Relaxed structures: C2/m Ga2O3(100) on I-4 InPS4(100)

3 cells of Ga2O3(100) on 1 of InPS4(100), with [001] along [010]; the film is strained by −0.7% and −2.9% in the plane and +2.3% along its normal. The learned potential PET-MAD placed the film on the substrate, for up to three pairs of terminations. DFT then relaxed up to 6 Å on each side of the interface, with the rest of the substrate held and the rest of the film rigid, and the same atoms of each slab alone.

The interface (48 Ga, 7 In, 72 O, 7 P and 28 S atoms), relaxed in r2SCAN+rVV10:
162
Lattice="5.6373 0 0 0 9.0581 0 0 0 57.6" pbc="T T F"
S 3.793 7.943 6.529
S 1.341 5.667 6.683
P 2.586 6.724 7.686
In 5.181 8.206 8.531
S 4.073 5.721 8.842
S 1.815 7.907 9.24
S 1.068 3.353 9.343
S 4.233 1.204 9.603
P 5.627 2.244 10.684
In 2.818 4.534 10.686
S 1.331 1.145 11.759
S 4.546 3.345 12.039
S 3.909 7.874 12.161
S 1.47 5.713 12.418
In 0 0 13.509
P 2.819 6.794 13.509
S 4.167 5.713 14.6
S 1.728 7.874 14.858
S 1.091 3.345 14.979
S 4.289 1.184 15.237
P 0 2.265 16.328
In 2.819 4.529 16.328
S 1.349 1.184 17.419
S 4.546 3.345 17.676
S 3.909 7.874 17.798
S 1.47 5.713 18.056
In 0 0 19.146
P 2.819 6.794 19.146
S 4.167 5.713 20.237
S 1.735 7.894 20.496
S 1.084 3.457 20.675
S 4.316 1.207 20.876
P 0.025 2.283 21.988
In 2.852 4.577 22.04
S 1.432 1.214 23.017
S 4.566 3.331 23.372
S 3.86 7.914 23.373
S 1.598 5.733 23.9
In 0.462 8.253 24.153
P 3.082 6.817 24.995
S 4.408 5.83 26.015
S 1.876 8.051 26.124
O 2.986 1.484 28.707
O 5.469 1.487 28.676
O 2.979 4.489 28.721
O 5.472 4.493 28.683
O 2.988 7.539 28.749
O 5.471 7.55 28.701
Ga 4.225 6.014 28.874
Ga 4.225 2.997 28.954
Ga 4.231 9.044 28.974
Ga 1.401 1.49 29.657
Ga 1.399 4.503 29.664
Ga 1.395 7.528 29.684
O 1.386 2.993 30.732
O 1.384 6.011 30.733
O 1.388 9.047 30.737
O 4.252 2.991 30.85
O 4.253 6.016 30.808
O 4.253 9.044 30.862
Ga 4.22 1.492 31.89
Ga 4.222 4.518 31.851
Ga 4.221 7.512 31.855
Ga 1.485 3.001 32.699
Ga 1.484 6.016 32.699
Ga 1.486 9.036 32.701
O 2.662 1.49 32.804
O 2.669 4.509 32.784
O 2.667 7.523 32.783
O 0.122 1.491 32.89
O 0.115 4.511 32.879
O 0.117 7.525 32.879
O 1.261 2.988 34.722
O 1.261 6.008 34.722
O 1.261 9.027 34.722
O 4.327 3.016 34.83
O 4.327 6.035 34.83
O 4.327 9.054 34.83
Ga 5.514 1.505 34.887
Ga 5.514 4.525 34.887
Ga 5.514 7.544 34.887
Ga 2.778 2.999 35.788
Ga 2.778 6.018 35.788
Ga 2.778 9.038 35.788
O 0.024 1.497 36.837
O 2.753 1.489 36.837
O 0.024 4.517 36.837
O 2.753 4.508 36.837
O 0.024 7.536 36.837
O 2.753 7.528 36.837
Ga 0 3.006 37.886
Ga 0 6.026 37.886
Ga 0 9.045 37.886
Ga 2.9 1.481 38.788
O 4.089 2.99 38.843
Ga 2.9 4.5 38.788
O 4.089 6.009 38.843
Ga 2.9 7.52 38.788
O 4.089 9.028 38.843
O 1.515 3.016 38.953
O 1.515 6.035 38.953
O 1.515 9.055 38.953
O 2.676 1.478 40.801
O 2.676 4.498 40.801
O 2.676 7.517 40.801
O 0.104 1.506 40.909
O 0.104 4.525 40.909
O 0.104 7.545 40.909
Ga 1.292 3.015 40.966
Ga 1.292 6.034 40.966
Ga 1.292 9.054 40.966
Ga 4.193 1.489 41.867
Ga 4.193 4.508 41.867
Ga 4.193 7.528 41.867
O 1.439 3.007 42.916
O 4.168 2.999 42.916
O 1.439 6.026 42.916
O 4.168 6.018 42.916
O 1.439 9.046 42.916
O 4.168 9.037 42.916
Ga 1.415 1.497 43.965
Ga 1.415 4.516 43.965
Ga 1.415 7.536 43.965
O 5.504 1.48 44.921
Ga 4.315 2.991 44.866
O 5.504 4.499 44.921
Ga 4.315 6.01 44.866
O 5.504 7.519 44.921
Ga 4.315 9.03 44.866
O 2.93 1.506 45.032
O 2.93 4.526 45.032
O 2.93 7.545 45.032
O 4.077 3.007 46.866
O 4.077 6.027 46.866
O 4.077 9.046 46.866
O 1.532 3.01 46.951
O 1.532 6.029 46.951
O 1.532 9.048 46.951
Ga 2.711 1.499 47.066
Ga 2.711 4.519 47.066
Ga 2.711 7.538 47.066
Ga 5.613 3.009 47.871
Ga 5.613 6.028 47.871
Ga 5.613 9.048 47.871
O 5.583 1.499 48.897
O 5.583 4.519 48.897
O 5.583 7.538 48.897
O 2.808 1.5 49.033
O 2.808 4.519 49.033
O 2.808 7.538 49.033
Ga 2.797 3.009 50.108
Ga 2.797 6.028 50.108
Ga 2.797 9.048 50.108
Ga 5.609 1.498 50.796
Ga 5.609 4.518 50.796
Ga 5.609 7.537 50.796
O 1.211 3.007 51.051
O 4.375 3.009 51.069
O 1.211 6.027 51.051
O 4.375 6.028 51.069
O 1.211 9.046 51.051
O 4.375 9.048 51.069

The strained slab of C2/m Ga2O3(100) alone (48 Ga and 72 O atoms), relaxed in r2SCAN+rVV10:
120
Lattice="5.6373 0 0 0 9.0581 0 0 0 35.84" pbc="T T F"
O 5.462 1.493 6.735
O 5.462 4.512 6.735
O 5.462 7.532 6.735
O 2.985 1.493 6.755
O 2.985 4.512 6.755
O 2.985 7.532 6.755
Ga 4.226 3.002 6.995
Ga 4.226 6.022 6.995
Ga 4.226 9.041 6.995
Ga 1.399 1.493 7.698
Ga 1.399 4.512 7.698
Ga 1.399 7.532 7.698
O 1.387 3.003 8.77
O 1.387 6.022 8.77
O 1.387 9.041 8.77
O 4.249 3.002 8.893
O 4.249 6.021 8.893
O 4.249 9.04 8.893
Ga 4.22 1.492 9.916
Ga 4.22 4.511 9.916
Ga 4.22 7.531 9.916
Ga 1.484 3.003 10.738
Ga 1.484 6.022 10.738
Ga 1.484 9.041 10.738
O 2.663 1.493 10.836
O 2.664 4.512 10.836
O 2.664 7.531 10.836
O 0.119 1.494 10.927
O 0.119 4.514 10.927
O 0.119 7.533 10.927
O 1.263 2.993 12.765
O 1.263 6.013 12.765
O 1.263 9.032 12.765
O 4.329 0.001 12.873
Ga 5.516 1.51 12.931
O 4.329 3.021 12.873
Ga 5.516 4.53 12.931
O 4.329 6.04 12.873
Ga 5.516 7.549 12.931
Ga 2.78 3.004 13.831
Ga 2.78 6.023 13.831
Ga 2.78 9.043 13.831
O 0.026 1.502 14.881
O 2.755 1.494 14.881
O 0.026 4.522 14.881
O 2.755 4.513 14.881
O 0.026 7.541 14.881
O 2.755 7.533 14.881
Ga 0.002 3.012 15.93
Ga 0.002 6.031 15.93
Ga 0.002 9.05 15.93
Ga 2.902 1.486 16.831
Ga 2.902 4.506 16.831
Ga 2.902 7.525 16.831
O 4.091 2.995 16.886
O 4.091 6.014 16.886
O 4.091 9.033 16.886
O 1.517 0.002 16.997
O 1.517 3.021 16.997
O 1.517 6.04 16.997
O 2.678 1.484 18.844
O 2.678 4.503 18.844
O 2.678 7.522 18.844
Ga 1.294 0.001 19.009
O 0.106 1.511 18.952
Ga 1.294 3.02 19.009
O 0.106 4.53 18.952
Ga 1.294 6.039 19.009
O 0.106 7.55 18.952
Ga 4.195 1.494 19.91
Ga 4.195 4.514 19.91
Ga 4.195 7.533 19.91
O 1.441 3.012 20.959
O 4.17 3.004 20.959
O 1.441 6.031 20.959
O 4.17 6.023 20.959
O 4.17 9.042 20.959
O 1.441 9.051 20.959
Ga 1.417 1.502 22.008
Ga 1.417 4.521 22.008
Ga 1.417 7.541 22.008
Ga 4.317 2.996 22.91
Ga 4.317 6.015 22.91
Ga 4.317 9.035 22.91
O 5.506 1.485 22.965
O 5.506 4.504 22.965
O 5.506 7.524 22.965
O 2.932 1.512 23.075
O 2.932 4.531 23.075
O 2.932 7.55 23.075
O 4.079 3.013 24.91
O 4.079 6.032 24.91
O 4.079 9.051 24.91
O 1.534 3.015 24.994
O 1.534 6.034 24.994
O 1.534 9.053 24.994
Ga 2.713 1.504 25.109
Ga 2.713 4.524 25.109
Ga 2.713 7.543 25.109
Ga 5.615 3.014 25.914
Ga 5.615 6.033 25.914
Ga 5.615 9.053 25.914
O 5.585 1.504 26.94
O 5.585 4.524 26.94
O 5.585 7.543 26.94
O 2.81 1.505 27.076
O 2.81 4.524 27.076
O 2.81 7.543 27.076
Ga 2.799 3.014 28.152
Ga 2.799 6.034 28.152
Ga 2.799 9.053 28.152
Ga 5.611 1.503 28.84
Ga 5.611 4.523 28.84
Ga 5.611 7.542 28.84
O 1.213 3.013 29.094
O 4.377 3.014 29.112
O 1.213 6.032 29.094
O 4.377 6.033 29.112
O 1.213 9.051 29.094
O 4.377 9.053 29.112
